Relaxed crystal structures

Pd6Sn2Ge (P-62m), relaxed in r2SCAN:
{"group": "P-62m", "cell": {"a": 7.009, "c": 3.472}, "sites": [["Pd", "3f", 0.2553, 0, 0], ["Pd", "3g", 0.6155, 0, 0.5], ["Sn", "2c", "1/3", "2/3", 0], ["Ge", "1b", 0, 0, 0.5]]}

Pd6GeSb2 (P-62m), relaxed in r2SCAN:
{"group": "P-62m", "cell": {"a": 6.996, "c": 3.555}, "sites": [["Pd", "3f", 0.2547, 0, 0], ["Pd", "3g", 0.6176, 0, 0.5], ["Sb", "2c", "1/3", "2/3", 0], ["Ge", "1b", 0, 0, 0.5]]}

Pd6SnGeSb (P-6), relaxed in r2SCAN:
{"group": "P-6", "cell": {"a": 7.032, "c": 3.467}, "sites": [["Pd", "3j", 0.2585, 0.002, 0], ["Pd", "3k", 0.6167, -0.0017, 0.5], ["Sn", "1c", "1/3", "2/3", 0], ["Sb", "1e", "2/3", "1/3", 0], ["Ge", "1b", 0, 0, 0.5]]}

Pd6GaSb2 (P-62m), relaxed in r2SCAN:
{"group": "P-62m", "cell": {"a": 7.062, "c": 3.437}, "sites": [["Pd", "3f", 0.2624, 0, 0], ["Pd", "3g", 0.6191, 0, 0.5], ["Sb", "2c", "1/3", "2/3", 0], ["Ga", "1b", 0, 0, 0.5]]}

Pd6Sn2Ge (Pnma), relaxed in r2SCAN:
{"group": "Pnma", "cell": {"a": 5.772, "b": 12.654, "c": 8.02}, "sites": [["Pd", "4c", 0.8547, 0.25, 0.0748], ["Pd", "8d", 0.8275, 0.5878, 0.0537], ["Pd", "4c", 0.9493, 0.25, 0.6954], ["Pd", "8d", 0.9592, 0.59, 0.6986], ["Ge", "4c", 0.2853, 0.25, 0.1141], ["Sn", "8d", 0.2837, 0.5841, 0.1158]]}

Pd6Sn2Ge (P-6), relaxed in r2SCAN:
{"group": "P-6", "cell": {"a": 7.215, "c": 3.277}, "sites": [["Pd", "3j", 0.2874, -0.0126, 0], ["Pd", "3k", 0.6144, -0.0095, 0.5], ["Ge", "1c", "1/3", "2/3", 0], ["Sn", "1e", "2/3", "1/3", 0], ["Sn", "1b", 0, 0, 0.5]]}
